Relaxed surfaces of Sc5Ir19P12 (P-62m)

Miller indices refer to the conventional cell with roughly a = 12.6 Å, c = 3.9 Å. A slab's termination, or an adsorbate's site, needn't be the most stable one. Unless it was free, the lattice is the bulk crystal's, which may come from another functional.

A (22-41) slab (57 Ir, 36 P and 15 Sc atoms), relaxed in RPBE with the first 36 atoms held:
108
Lattice="14.9199 0 0 -1.2312 14.869 0 0 0 21.383" pbc="T T F"
P 3.976 4.319 9.918
P 13.969 1.829 10.063
Ir 9.029 9.808 10.065
P 0.67 14.072 10.063
P 13.513 8.958 10.209
P 10.662 11.581 10.21
P 7.812 14.206 10.209
Sc 2.008 2.181 10.39
Ir 6.517 4.858 10.427
Ir 4.303 6.895 10.427
Ir 11.763 6.978 10.352
Ir 5.983 12.299 10.352
Ir 7.025 7.63 10.604
Sc 13.621 11.875 10.59
Sc 10.711 14.554 10.59
Ir 5.099 2.452 10.68
Ir 2.023 5.284 10.68
Ir 9.29 1.906 10.791
Ir 14.413 4.1 10.752
Ir 1.133 9.416 10.791
Ir 2.897 14.702 10.752
Ir 0 0 10.934
Ir 11.951 2.787 10.885
Sc 9.536 4.956 10.934
Sc 4.152 9.913 10.934
Ir 1.791 12.14 10.885
Ir 7.1 0.151 11.1
Ir -0.435 7.088 11.1
P 9.807 7.88 11.173
Ir 11.559 9.63 11.238
P 7.044 10.424 11.173
Ir 8.643 12.314 11.238
P 7.412 2.969 11.4
P 2.347 7.632 11.4
P 12.428 5.148 11.465
P 4.105 12.81 11.465
P 1.937 2.104 7.444
P 13.509 11.709 7.591
P 10.554 14.429 7.591
P 8.496 9.229 7.692
P 11.445 6.491 7.875
Ir 6.859 7.45 7.932
P 5.525 11.942 7.875
Ir 4.279 2.603 8.117
Ir 2.241 4.479 8.117
Ir 9.598 4.732 8.141
Ir 3.924 9.956 8.141
Ir 2.88 0.172 8.233
Ir -0.066 2.884 8.233
Ir 4.935 5.361 8.169
Sc 13.525 14.691 8.153
P 7.394 5.272 8.287
P 4.644 7.804 8.287
Sc 11.532 9.43 8.302
Sc 8.446 12.271 8.302
Ir 9.843 0.431 8.442
Ir 12.351 1.677 8.379
Ir 13.756 7.118 8.418
Ir -0.383 9.845 8.442
Ir 0.652 12.448 8.379
Ir 11.519 12.512 8.357
Ir 5.959 14.296 8.418
P 5.205 0.522 8.548
P 0.091 5.23 8.548
Sc 7.348 2.409 8.672
Sc 1.794 7.521 8.672
Ir 12.408 4.605 8.797
Ir 9.514 7.405 8.812
Ir 6.594 10.093 8.812
Ir 3.565 12.745 8.797
P 10.308 2.752 8.854
P 1.892 10.5 8.854
P 6.149 6.679 12.521
P 4.079 1.358 12.643
P 1.017 4.177 12.643
Ir 11.042 11.994 12.565
Sc 4.145 4.502 12.701
Ir 13.92 9.25 12.738
Ir 8.07 14.636 12.738
Sc 13.975 2.084 12.845
Ir 9.099 9.884 12.762
Sc 0.923 14.1 12.845
P 11.167 1.834 12.942
Ir 8.629 7.129 12.901
Ir 6.393 9.188 12.901
P 0.906 11.28 12.942
P 12.855 13.963 12.893
Ir 2.042 2.218 13.081
Ir 7.253 4.703 13.061
Ir 4.089 7.616 13.061
Ir 6.233 2.148 13.161
Ir 11.318 4.217 13.227
Ir 13.907 5.269 13.234
Ir 1.626 6.389 13.161
Ir 3.268 11.628 13.227
Ir 4.104 14.294 13.234
Sc 11.627 7.339 13.267
Sc 6.355 12.193 13.267
Ir 9.029 2.582 13.389
Ir 1.828 9.211 13.389
Ir 13.713 11.919 13.396
Ir 10.747 14.65 13.396
P 11.993 10.171 13.689
P 9.146 12.791 13.689
P 7.403 0.292 13.878
P 9.413 5.222 13.912
P -0.32 7.402 13.878
P 4.427 9.812 13.912

A (22-41) slab (57 Ir, 36 P and 15 Sc atoms), relaxed in RPBE with the first 57 atoms held:
108
Lattice="14.9199 0 0 -1.2312 14.869 0 0 0 21.383" pbc="T T F"
P 1.937 2.104 6.194
P 13.509 11.709 6.341
P 10.554 14.429 6.341
P 8.496 9.229 6.442
P 11.445 6.491 6.625
P 5.525 11.942 6.625
Ir 6.859 7.45 6.682
Ir 4.279 2.603 6.867
Ir 2.241 4.479 6.867
Ir 9.598 4.732 6.891
Ir 4.935 5.361 6.919
Ir 3.924 9.956 6.891
Sc 13.525 14.691 6.903
Ir 2.88 0.172 6.983
Ir -0.066 2.884 6.983
P 7.394 5.272 7.037
P 4.644 7.804 7.037
Ir 12.351 1.677 7.129
Sc 11.532 9.43 7.052
Sc 8.446 12.271 7.052
Ir 0.652 12.448 7.129
Ir 11.519 12.512 7.107
Ir 9.843 0.431 7.192
Ir 13.756 7.118 7.168
Ir -0.383 9.845 7.192
Ir 5.959 14.296 7.168
P 5.205 0.522 7.298
P 0.091 5.23 7.298
Sc 7.348 2.409 7.422
Sc 1.794 7.521 7.422
Ir 12.408 4.605 7.547
Ir 3.565 12.745 7.547
P 10.308 2.752 7.604
Ir 9.514 7.405 7.562
Ir 6.594 10.093 7.562
P 1.892 10.5 7.604
P 3.976 4.319 8.668
P 13.969 1.829 8.813
Ir 9.029 9.808 8.815
P 0.67 14.072 8.813
P 13.513 8.958 8.959
P 10.662 11.581 8.96
P 7.812 14.206 8.959
Sc 2.008 2.181 9.14
Ir 11.763 6.978 9.102
Ir 5.983 12.299 9.102
Ir 6.517 4.858 9.177
Ir 4.303 6.895 9.177
Sc 13.621 11.875 9.34
Sc 10.711 14.554 9.34
Ir 5.099 2.452 9.43
Ir 2.023 5.284 9.43
Ir 7.025 7.63 9.354
Ir 9.29 1.906 9.541
Ir 14.413 4.1 9.502
Ir 1.133 9.416 9.541
Ir 2.897 14.702 9.502
Sc 9.415 4.951 9.615
Sc 4.158 9.792 9.615
Ir 11.911 2.752 9.674
Ir 1.759 12.097 9.674
Ir 7.056 0.252 9.765
Ir -0.331 7.052 9.765
Ir 0.105 0.114 9.88
P 9.785 7.885 9.908
P 7.051 10.402 9.908
Ir 11.56 9.625 9.975
Ir 8.638 12.315 9.975
P 7.373 2.966 10.222
P 12.415 5.125 10.233
P 2.348 7.593 10.222
P 4.083 12.795 10.233
P 6.132 6.661 11.256
Ir 11.051 12.004 11.289
P 4.014 1.366 11.406
P 1.031 4.113 11.406
Sc 4.088 4.44 11.452
Ir 13.915 9.199 11.455
Ir 9.102 9.887 11.515
Ir 8.02 14.627 11.455
Sc 13.879 2.105 11.648
Ir 8.615 7.141 11.649
Ir 6.406 9.175 11.649
Sc 0.953 14.005 11.648
P 11.111 1.814 11.715
Ir 1.859 2.019 11.725
P 0.891 11.223 11.715
P 12.801 13.905 11.666
Ir 7.24 4.709 11.837
Ir 4.095 7.604 11.837
Ir 6.164 2.144 11.945
Ir 1.628 6.32 11.945
Ir 11.274 4.2 11.977
Ir 13.903 5.257 11.974
Sc 11.602 7.308 12.009
Ir 3.255 11.582 11.977
Sc 6.326 12.165 12.009
Ir 4.092 14.289 11.974
Ir 8.974 2.549 12.147
Ir 1.8 9.154 12.147
Ir 13.699 11.873 12.156
Ir 10.702 14.632 12.156
P 11.976 10.137 12.409
P 9.114 12.772 12.409
P 7.375 0.292 12.638
P -0.317 7.374 12.638
P 9.397 5.243 12.66
P 4.45 9.797 12.66

A (22-41) slab (57 Ir, 36 P and 15 Sc atoms), relaxed in RPBE with the first 60 atoms held:
108
Lattice="14.9199 0 0 -1.2312 14.869 0 0 0 21.383" pbc="T T F"
P 9.413 5.222 6.221
P 4.427 9.812 6.221
P 7.403 0.292 6.255
P -0.32 7.402 6.255
P 11.993 10.171 6.444
P 9.146 12.791 6.444
Ir 9.029 2.582 6.744
Ir 1.828 9.211 6.744
Ir 13.713 11.919 6.737
Ir 10.747 14.65 6.737
Ir 11.318 4.217 6.906
Ir 13.907 5.269 6.899
Sc 11.627 7.339 6.866
Ir 3.268 11.628 6.906
Sc 6.355 12.193 6.866
Ir 4.104 14.294 6.899
Ir 6.233 2.148 6.972
Ir 1.626 6.389 6.972
Ir 2.042 2.218 7.052
Ir 7.253 4.703 7.073
Ir 4.089 7.616 7.073
P 11.167 1.834 7.191
Ir 8.629 7.129 7.232
Ir 6.393 9.188 7.232
P 0.906 11.28 7.191
P 12.855 13.963 7.24
Sc 13.975 2.084 7.288
Sc 0.923 14.1 7.288
Sc 4.145 4.502 7.432
Ir 13.92 9.25 7.395
Ir 9.099 9.884 7.371
Ir 8.07 14.636 7.395
P 4.079 1.358 7.49
P 1.017 4.177 7.49
P 6.149 6.679 7.612
Ir 11.042 11.994 7.568
P 7.412 2.969 8.733
P 12.428 5.148 8.668
P 2.347 7.632 8.733
P 4.105 12.81 8.668
Ir 11.559 9.63 8.895
Ir 8.643 12.314 8.895
Ir 7.1 0.151 9.033
Ir -0.435 7.088 9.033
P 9.807 7.88 8.96
P 7.044 10.424 8.96
Ir 0 0 9.199
Ir 11.951 2.787 9.248
Sc 9.536 4.956 9.199
Sc 4.152 9.913 9.199
Ir 1.791 12.14 9.248
Ir 9.29 1.906 9.342
Ir 1.133 9.416 9.342
Ir 14.413 4.1 9.381
Ir 2.897 14.702 9.381
Ir 5.099 2.452 9.453
Ir 2.023 5.284 9.453
Ir 7.025 7.63 9.529
Sc 13.621 11.875 9.543
Sc 10.711 14.554 9.543
Ir 6.537 4.882 9.721
Ir 4.326 6.918 9.721
Ir 11.763 6.984 9.744
Ir 5.989 12.299 9.744
Sc 1.98 2.151 9.768
P 13.508 8.899 9.903
P 10.677 11.597 9.934
P 7.754 14.196 9.903
P 13.947 1.833 10.103
Ir 9.043 9.823 10.083
P 0.676 14.051 10.103
P 3.907 4.244 10.357
P 10.288 2.746 11.283
Ir 12.403 4.606 11.334
Ir 9.521 7.405 11.309
Ir 6.594 10.099 11.309
P 1.888 10.48 11.283
Ir 3.566 12.74 11.334
Sc 7.33 2.405 11.458
Sc 1.792 7.504 11.458
P 5.199 0.494 11.587
P 0.063 5.222 11.587
Ir 9.827 0.416 11.67
Ir 13.737 7.117 11.712
Ir -0.396 9.828 11.67
Ir 5.959 14.277 11.712
Ir 12.325 1.679 11.764
Sc 11.54 9.435 11.824
Sc 8.45 12.28 11.824
Ir 0.656 12.422 11.764
Ir 11.527 12.521 11.791
Ir 2.874 0.164 11.921
Ir -0.074 2.878 11.921
P 7.393 5.279 11.866
P 4.65 7.804 11.866
Ir 4.274 2.573 12.038
Ir 2.212 4.471 12.038
Ir 9.599 4.732 11.995
Ir 4.955 5.382 11.978
Ir 3.924 9.956 11.995
Sc 13.52 14.685 11.985
Ir 6.871 7.464 12.203
P 11.439 6.491 12.253
P 5.525 11.935 12.253
P 8.504 9.237 12.437
P 13.508 11.688 12.543
P 10.533 14.427 12.543
P 1.922 2.088 12.726

A (22-41) slab with H added as an adsorbate (1 H, 57 Ir, 36 P and 15 Sc atoms), relaxed in RPBE with the first 60 atoms held:
109
Lattice="14.9199 0 0 -1.2312 14.869 0 0 0 21.383" pbc="T T F"
P 9.413 5.222 6.221
P 4.427 9.812 6.221
P 7.403 0.292 6.255
P -0.32 7.402 6.255
P 11.993 10.171 6.444
P 9.146 12.791 6.444
Ir 9.029 2.582 6.744
Ir 1.828 9.211 6.744
Ir 13.713 11.919 6.737
Ir 10.747 14.65 6.737
Ir 11.318 4.217 6.906
Ir 13.907 5.269 6.899
Sc 11.627 7.339 6.866
Ir 3.268 11.628 6.906
Sc 6.355 12.193 6.866
Ir 4.104 14.294 6.899
Ir 6.233 2.148 6.972
Ir 1.626 6.389 6.972
Ir 2.042 2.218 7.052
Ir 7.253 4.703 7.073
Ir 4.089 7.616 7.073
P 11.167 1.834 7.191
Ir 8.629 7.129 7.232
Ir 6.393 9.188 7.232
P 0.906 11.28 7.191
P 12.855 13.963 7.24
Sc 13.975 2.084 7.288
Sc 0.923 14.1 7.288
Sc 4.145 4.502 7.432
Ir 13.92 9.25 7.395
Ir 9.099 9.884 7.371
Ir 8.07 14.636 7.395
P 4.079 1.358 7.49
P 1.017 4.177 7.49
P 6.149 6.679 7.612
Ir 11.042 11.994 7.568
P 7.412 2.969 8.733
P 12.428 5.148 8.668
P 2.347 7.632 8.733
P 4.105 12.81 8.668
Ir 11.559 9.63 8.895
Ir 8.643 12.314 8.895
Ir 7.1 0.151 9.033
Ir -0.435 7.088 9.033
P 9.807 7.88 8.96
P 7.044 10.424 8.96
Ir 0 0 9.199
Ir 11.951 2.787 9.248
Sc 9.536 4.956 9.199
Sc 4.152 9.913 9.199
Ir 1.791 12.14 9.248
Ir 9.29 1.906 9.342
Ir 1.133 9.416 9.342
Ir 14.413 4.1 9.381
Ir 2.897 14.702 9.381
Ir 5.099 2.452 9.453
Ir 2.023 5.284 9.453
Ir 7.025 7.63 9.529
Sc 13.621 11.875 9.543
Sc 10.711 14.554 9.543
Ir 6.54 4.885 9.717
Ir 4.324 6.91 9.729
Ir 11.765 6.984 9.748
Sc 1.973 2.154 9.776
Ir 5.986 12.319 9.765
P 13.503 8.893 9.909
P 10.686 11.596 9.936
P 7.752 14.186 9.895
P 13.947 1.835 10.098
Ir 9.048 9.822 10.085
P 0.673 14.053 10.107
P 3.928 4.248 10.342
P 10.282 2.744 11.282
Ir 12.377 4.606 11.314
Ir 9.529 7.404 11.316
Ir 6.603 10.086 11.295
P 1.888 10.484 11.283
Sc 1.793 7.552 11.436
Ir 3.569 12.793 11.352
Sc 7.297 2.409 11.482
P 0.155 5.223 11.533
P 5.197 0.419 11.564
Ir 9.87 0.392 11.648
Ir 13.771 7.086 11.707
Ir -0.39 9.825 11.667
Ir 12.323 1.681 11.761
Sc 11.546 9.431 11.827
Sc 8.494 12.259 11.814
Ir 0.661 12.426 11.768
Ir 11.539 12.509 11.797
Ir 6.013 14.283 11.826
Ir 2.852 0.202 11.922
Ir -0.115 2.905 11.919
P 7.404 5.282 11.863
P 4.641 7.787 11.881
Ir 4.427 2.526 12.048
Ir 2.275 4.321 12.016
Ir 9.595 4.729 11.994
Ir 4.99 5.346 11.982
Ir 3.926 9.962 11.994
Sc 13.506 14.686 11.978
Ir 6.869 7.461 12.2
P 5.514 11.902 12.208
P 11.455 6.492 12.257
P 8.509 9.234 12.439
P 10.563 14.421 12.547
P 13.519 11.682 12.554
P 1.87 2.085 12.744
H 7.486 0.123 13.257

A (22-41) slab with H added as an adsorbate (1 H, 57 Ir, 36 P and 15 Sc atoms), relaxed in RPBE with the first 57 atoms held:
109
Lattice="14.9199 0 0 -1.2312 14.869 0 0 0 21.383" pbc="T T F"
P 1.937 2.104 6.194
P 13.509 11.709 6.341
P 10.554 14.429 6.341
P 8.496 9.229 6.442
P 11.445 6.491 6.625
P 5.525 11.942 6.625
Ir 6.859 7.45 6.682
Ir 4.279 2.603 6.867
Ir 2.241 4.479 6.867
Ir 9.598 4.732 6.891
Ir 4.935 5.361 6.919
Ir 3.924 9.956 6.891
Sc 13.525 14.691 6.903
Ir 2.88 0.172 6.983
Ir -0.066 2.884 6.983
P 7.394 5.272 7.037
P 4.644 7.804 7.037
Ir 12.351 1.677 7.129
Sc 11.532 9.43 7.052
Sc 8.446 12.271 7.052
Ir 0.652 12.448 7.129
Ir 11.519 12.512 7.107
Ir 9.843 0.431 7.192
Ir 13.756 7.118 7.168
Ir -0.383 9.845 7.192
Ir 5.959 14.296 7.168
P 5.205 0.522 7.298
P 0.091 5.23 7.298
Sc 7.348 2.409 7.422
Sc 1.794 7.521 7.422
Ir 12.408 4.605 7.547
Ir 3.565 12.745 7.547
P 10.308 2.752 7.604
Ir 9.514 7.405 7.562
Ir 6.594 10.093 7.562
P 1.892 10.5 7.604
P 3.976 4.319 8.668
P 13.969 1.829 8.813
Ir 9.029 9.808 8.815
P 0.67 14.072 8.813
P 13.513 8.958 8.959
P 10.662 11.581 8.96
P 7.812 14.206 8.959
Sc 2.008 2.181 9.14
Ir 11.763 6.978 9.102
Ir 5.983 12.299 9.102
Ir 6.517 4.858 9.177
Ir 4.303 6.895 9.177
Sc 13.621 11.875 9.34
Sc 10.711 14.554 9.34
Ir 5.099 2.452 9.43
Ir 2.023 5.284 9.43
Ir 7.025 7.63 9.354
Ir 9.29 1.906 9.541
Ir 14.413 4.1 9.502
Ir 1.133 9.416 9.541
Ir 2.897 14.702 9.502
Sc 9.42 4.898 9.635
Sc 4.195 9.8 9.609
Ir 11.92 2.759 9.658
Ir 1.758 12.086 9.671
Ir 7.052 0.265 9.754
Ir 0.102 0.114 9.877
Ir -0.412 7.037 9.86
P 9.685 7.802 9.902
Ir 11.61 9.676 9.858
P 7.079 10.446 9.915
Ir 8.622 12.341 10.008
P 7.35 2.953 10.236
P 12.464 5.148 10.225
P 2.371 7.624 10.206
P 4.065 12.766 10.216
P 6.076 6.715 11.267
Ir 11.015 12.017 11.3
P 4 1.339 11.406
P 1.055 4.103 11.396
Sc 4.087 4.424 11.458
Ir 13.787 9.239 11.479
Ir 7.995 14.703 11.47
P 11.051 1.811 11.641
Sc 13.861 2.101 11.65
Ir 6.542 9.172 11.649
Ir 9.567 9.459 11.605
Sc 0.931 13.978 11.648
Ir 1.844 1.997 11.712
Ir 8.552 6.924 11.668
P 0.868 11.243 11.748
P 12.785 13.921 11.664
Ir 4.075 7.785 11.818
Ir 11.304 4.227 11.947
Ir 6.951 4.694 11.864
Ir 1.676 6.313 11.912
Ir 6.154 2.083 11.957
Sc 11.501 7.312 11.973
Ir 3.241 11.54 11.97
Sc 6.305 12.225 12.003
Ir 4.073 14.242 11.966
Ir 8.957 2.738 12.106
Ir 13.948 5.225 12.06
Ir 1.661 9.142 12.18
Ir 13.672 11.902 12.164
Ir 10.687 14.658 12.153
P 11.82 10.123 12.407
P 9.084 12.843 12.425
P -0.256 7.431 12.528
P 7.33 0.23 12.68
P 9.335 5.066 12.696
P 4.619 9.89 12.658
H 13.656 4.49 13.473

A (22-41) slab with H added as an adsorbate (1 H, 57 Ir, 36 P and 15 Sc atoms), relaxed in RPBE with the first 60 atoms held:
109
Lattice="14.9199 0 0 -1.2312 14.869 0 0 0 21.383" pbc="T T F"
P 9.413 5.222 6.221
P 4.427 9.812 6.221
P 7.403 0.292 6.255
P -0.32 7.402 6.255
P 11.993 10.171 6.444
P 9.146 12.791 6.444
Ir 9.029 2.582 6.744
Ir 1.828 9.211 6.744
Ir 13.713 11.919 6.737
Ir 10.747 14.65 6.737
Ir 11.318 4.217 6.906
Ir 13.907 5.269 6.899
Sc 11.627 7.339 6.866
Ir 3.268 11.628 6.906
Sc 6.355 12.193 6.866
Ir 4.104 14.294 6.899
Ir 6.233 2.148 6.972
Ir 1.626 6.389 6.972
Ir 2.042 2.218 7.052
Ir 7.253 4.703 7.073
Ir 4.089 7.616 7.073
P 11.167 1.834 7.191
Ir 8.629 7.129 7.232
Ir 6.393 9.188 7.232
P 0.906 11.28 7.191
P 12.855 13.963 7.24
Sc 13.975 2.084 7.288
Sc 0.923 14.1 7.288
Sc 4.145 4.502 7.432
Ir 13.92 9.25 7.395
Ir 9.099 9.884 7.371
Ir 8.07 14.636 7.395
P 4.079 1.358 7.49
P 1.017 4.177 7.49
P 6.149 6.679 7.612
Ir 11.042 11.994 7.568
P 7.412 2.969 8.733
P 12.428 5.148 8.668
P 2.347 7.632 8.733
P 4.105 12.81 8.668
Ir 11.559 9.63 8.895
Ir 8.643 12.314 8.895
Ir 7.1 0.151 9.033
Ir -0.435 7.088 9.033
P 9.807 7.88 8.96
P 7.044 10.424 8.96
Ir 0 0 9.199
Ir 11.951 2.787 9.248
Sc 9.536 4.956 9.199
Sc 4.152 9.913 9.199
Ir 1.791 12.14 9.248
Ir 9.29 1.906 9.342
Ir 1.133 9.416 9.342
Ir 14.413 4.1 9.381
Ir 2.897 14.702 9.381
Ir 5.099 2.452 9.453
Ir 2.023 5.284 9.453
Ir 7.025 7.63 9.529
Sc 13.621 11.875 9.543
Sc 10.711 14.554 9.543
Ir 6.541 4.887 9.715
Ir 4.323 6.912 9.728
Ir 11.764 6.984 9.747
Ir 5.99 12.312 9.748
Sc 1.97 2.154 9.771
P 13.503 8.894 9.907
P 10.684 11.596 9.935
P 7.771 14.204 9.882
P 13.939 1.831 10.097
Ir 9.045 9.824 10.083
P 0.675 14.054 10.105
P 3.917 4.242 10.349
P 10.266 2.745 11.29
Ir 12.378 4.609 11.314
Ir 9.528 7.41 11.316
Ir 6.596 10.089 11.294
P 1.889 10.484 11.282
Ir 3.574 12.779 11.344
Sc 1.786 7.546 11.434
Sc 7.272 2.445 11.473
P 0.134 5.22 11.541
P 5.186 0.429 11.604
Ir 9.836 0.398 11.691
Ir 13.765 7.094 11.708
Ir -0.391 9.827 11.666
Ir 12.302 1.672 11.755
Sc 11.545 9.431 11.827
Sc 8.481 12.248 11.805
Ir 0.66 12.427 11.765
Ir 11.533 12.51 11.797
Ir 5.968 14.254 11.793
Ir 2.849 0.205 11.922
Ir -0.132 2.896 11.919
P 7.405 5.292 11.861
P 4.636 7.784 11.881
Ir 2.254 4.321 12.018
Ir 9.596 4.737 11.991
Ir 4.99 5.346 11.979
Ir 3.925 9.957 11.996
Sc 13.505 14.684 11.975
Ir 4.414 2.538 12.052
Ir 6.866 7.467 12.201
P 5.514 11.901 12.237
P 11.452 6.495 12.258
P 8.505 9.237 12.438
P 13.516 11.683 12.547
P 10.551 14.416 12.541
P 1.856 2.083 12.742
H 8.119 0.43 12.77

A (22-41) slab (57 Ir, 36 P and 15 Sc atoms), relaxed in RPBE with the first 57 atoms held:
108
Lattice="14.9199 0 0 -1.2312 14.869 0 0 0 21.383" pbc="T T F"
P 1.937 2.104 6.194
P 13.509 11.709 6.341
P 10.554 14.429 6.341
P 8.496 9.229 6.442
P 11.445 6.491 6.625
P 5.525 11.942 6.625
Ir 6.859 7.45 6.682
Ir 4.279 2.603 6.867
Ir 2.241 4.479 6.867
Ir 9.598 4.732 6.891
Ir 4.935 5.361 6.919
Ir 3.924 9.956 6.891
Sc 13.525 14.691 6.903
Ir 2.88 0.172 6.983
Ir -0.066 2.884 6.983
P 7.394 5.272 7.037
P 4.644 7.804 7.037
Ir 12.351 1.677 7.129
Sc 11.532 9.43 7.052
Sc 8.446 12.271 7.052
Ir 0.652 12.448 7.129
Ir 11.519 12.512 7.107
Ir 9.843 0.431 7.192
Ir 13.756 7.118 7.168
Ir -0.383 9.845 7.192
Ir 5.959 14.296 7.168
P 5.205 0.522 7.298
P 0.091 5.23 7.298
Sc 7.348 2.409 7.422
Sc 1.794 7.521 7.422
Ir 12.408 4.605 7.547
Ir 3.565 12.745 7.547
P 10.308 2.752 7.604
Ir 9.514 7.405 7.562
Ir 6.594 10.093 7.562
P 1.892 10.5 7.604
P 3.976 4.319 8.668
P 13.969 1.829 8.813
Ir 9.029 9.808 8.815
P 0.67 14.072 8.813
P 13.513 8.958 8.959
P 10.662 11.581 8.96
P 7.812 14.206 8.959
Sc 2.008 2.181 9.14
Ir 11.763 6.978 9.102
Ir 5.983 12.299 9.102
Ir 6.517 4.858 9.177
Ir 4.303 6.895 9.177
Sc 13.621 11.875 9.34
Sc 10.711 14.554 9.34
Ir 5.099 2.452 9.43
Ir 2.023 5.284 9.43
Ir 7.025 7.63 9.354
Ir 9.29 1.906 9.541
Ir 14.413 4.1 9.502
Ir 1.133 9.416 9.541
Ir 2.897 14.702 9.502
Sc 9.424 4.897 9.627
Sc 4.192 9.793 9.613
Ir 11.92 2.757 9.662
Ir 1.761 12.085 9.676
Ir 7.055 0.263 9.759
Ir -0.352 7.056 9.78
Ir 0.1 0.111 9.877
P 9.693 7.799 9.903
Ir 11.617 9.675 9.866
P 7.083 10.447 9.92
Ir 8.622 12.344 10.006
P 7.349 2.954 10.236
P 12.453 5.142 10.238
P 2.353 7.609 10.214
P 4.067 12.763 10.221
P 6.081 6.714 11.268
Ir 11.017 12.012 11.298
P 3.996 1.345 11.404
P 1.041 4.115 11.403
Sc 4.082 4.435 11.458
Ir 13.803 9.185 11.492
Ir 8 14.702 11.472
P 11.047 1.801 11.641
Ir 6.546 9.164 11.65
Ir 9.583 9.441 11.613
Sc 0.931 13.982 11.645
Ir 1.843 2.009 11.719
Sc 13.858 2.101 11.651
Ir 8.566 6.905 11.664
P 0.878 11.234 11.746
P 12.784 13.9 11.657
Ir 4.076 7.774 11.815
Ir 6.951 4.693 11.865
Ir 1.679 6.313 11.938
Ir 6.152 2.082 11.955
Ir 11.345 4.197 11.977
Ir 13.949 5.277 11.985
Sc 11.522 7.293 11.984
Ir 3.249 11.528 11.971
Sc 6.312 12.224 12.004
Ir 4.066 14.245 11.965
Ir 8.952 2.739 12.108
Ir 1.662 9.131 12.178
Ir 13.674 11.874 12.151
Ir 10.69 14.65 12.155
P 11.842 10.11 12.391
P 9.083 12.837 12.422
P -0.254 7.406 12.647
P 7.327 0.229 12.668
P 9.362 5.052 12.697
P 4.624 9.878 12.659

A (22-41) slab (76 Ir, 48 P and 20 Sc atoms), relaxed in RPBE with the first 72 atoms held:
144
Lattice="14.9199 0 0 -1.2312 14.869 0 0 0 23.8511" pbc="T T F"
P 3.976 4.319 9.918
P 13.969 1.829 10.063
Ir 9.029 9.808 10.065
P 0.67 14.072 10.063
P 13.513 8.958 10.209
P 10.662 11.581 10.21
P 7.812 14.206 10.209
Sc 2.008 2.181 10.39
Ir 6.517 4.858 10.427
Ir 4.303 6.895 10.427
Ir 11.763 6.978 10.352
Ir 5.983 12.299 10.352
Ir 7.025 7.63 10.604
Sc 13.621 11.875 10.59
Sc 10.711 14.554 10.59
Ir 5.099 2.452 10.68
Ir 2.023 5.284 10.68
Ir 9.29 1.906 10.791
Ir 14.413 4.1 10.752
Ir 1.133 9.416 10.791
Ir 2.897 14.702 10.752
Ir 0 0 10.934
Ir 11.951 2.787 10.885
Sc 9.536 4.956 10.934
Sc 4.152 9.913 10.934
Ir 1.791 12.14 10.885
Ir 7.1 0.151 11.1
Ir -0.435 7.088 11.1
P 9.807 7.88 11.173
Ir 11.559 9.63 11.238
P 7.044 10.424 11.173
Ir 8.643 12.314 11.238
P 7.412 2.969 11.4
P 2.347 7.632 11.4
P 12.428 5.148 11.465
P 4.105 12.81 11.465
P 6.053 6.575 12.386
P 3.978 1.459 12.531
P 1.125 4.085 12.531
Ir 11.106 12.063 12.533
P 11.12 1.592 12.677
P 0.669 11.213 12.677
P 12.738 13.836 12.678
Ir 13.84 9.233 12.82
Ir 8.059 14.554 12.82
Sc 4.084 4.437 12.858
Ir 8.593 7.113 12.895
Ir 6.38 9.15 12.895
Sc 14.018 1.94 13.058
Ir 7.175 4.707 13.149
Ir 4.099 7.539 13.149
Ir 9.101 9.885 13.072
Sc 0.777 14.13 13.058
Ir 6.204 2.089 13.22
Ir 1.569 6.355 13.22
Ir 11.367 4.161 13.259
Ir 3.209 11.671 13.259
Ir 2.076 2.255 13.403
Ir 14.027 5.042 13.353
Sc 11.612 7.212 13.403
Sc 6.229 12.168 13.403
Ir 3.868 14.395 13.353
Ir 9.176 2.406 13.568
Ir 1.641 9.343 13.568
P 11.883 10.136 13.641
P 9.12 12.679 13.641
Ir 13.635 11.885 13.706
Ir 10.72 14.569 13.706
P 7.412 0.196 13.933
P 9.488 5.224 13.868
P -0.416 7.403 13.933
P 4.423 9.887 13.868
P 1.934 2.1 7.441
P 13.51 11.718 7.605
P 10.564 14.431 7.605
P 8.496 9.229 7.683
P 11.457 6.495 7.88
Ir 6.867 7.459 7.918
P 5.528 11.954 7.88
Ir 4.274 2.599 8.122
Ir 2.237 4.474 8.122
Sc 13.513 14.679 8.134
Ir 2.876 0.169 8.224
Ir -0.069 2.881 8.224
Ir 9.615 4.751 8.153
Ir 4.939 5.365 8.165
Ir 3.942 9.974 8.153
P 7.4 5.28 8.275
P 4.651 7.81 8.275
Sc 11.521 9.448 8.299
Sc 8.465 12.262 8.299
Ir 9.841 0.43 8.438
Ir 12.348 1.679 8.375
Ir 13.784 7.123 8.424
Ir -0.384 9.843 8.438
Ir 0.654 12.444 8.375
Ir 11.515 12.508 8.357
Ir 5.961 14.325 8.424
P 5.192 0.523 8.579
Sc 7.359 2.413 8.634
P 0.092 5.218 8.579
Sc 1.798 7.533 8.634
P 10.294 2.744 8.835
Ir 12.426 4.618 8.812
Ir 9.527 7.426 8.8
Ir 6.615 10.107 8.8
P 1.885 10.485 8.835
Ir 3.576 12.764 8.812
P 6.155 3.607 15.138
P 3.087 6.432 15.138
P 8.271 8.984 15.064
Ir 13.106 14.236 15.074
Ir 11.373 2.02 15.19
Sc 6.3 6.843 15.209
Ir 1.075 11.501 15.19
Ir 11.171 12.134 15.239
P 1.205 1.309 15.319
Sc 4.162 1.521 15.337
Sc 1.173 4.273 15.337
P 13.259 4.099 15.43
Ir 10.709 9.39 15.377
Ir 8.474 11.447 15.377
P 2.99 13.552 15.43
Ir 4.108 4.462 15.53
Ir 9.33 6.953 15.538
Ir 6.159 9.872 15.538
Ir 8.308 4.398 15.634
Ir 3.698 8.643 15.634
Ir 7.408 1.68 15.702
Ir 13.388 6.468 15.684
Ir 1.063 7.521 15.702
Sc 13.697 9.574 15.725
Ir 5.341 13.876 15.684
Sc 8.411 14.44 15.725
Ir 14.042 2.031 15.856
Ir 11.11 4.829 15.852
Ir 3.896 11.471 15.852
Ir 0.865 14.162 15.856
P 12.426 0.162 16.145
P -0.864 12.397 16.145
P 9.481 2.539 16.341
P 1.748 9.658 16.341
P 11.493 7.474 16.374
P 6.5 12.07 16.374
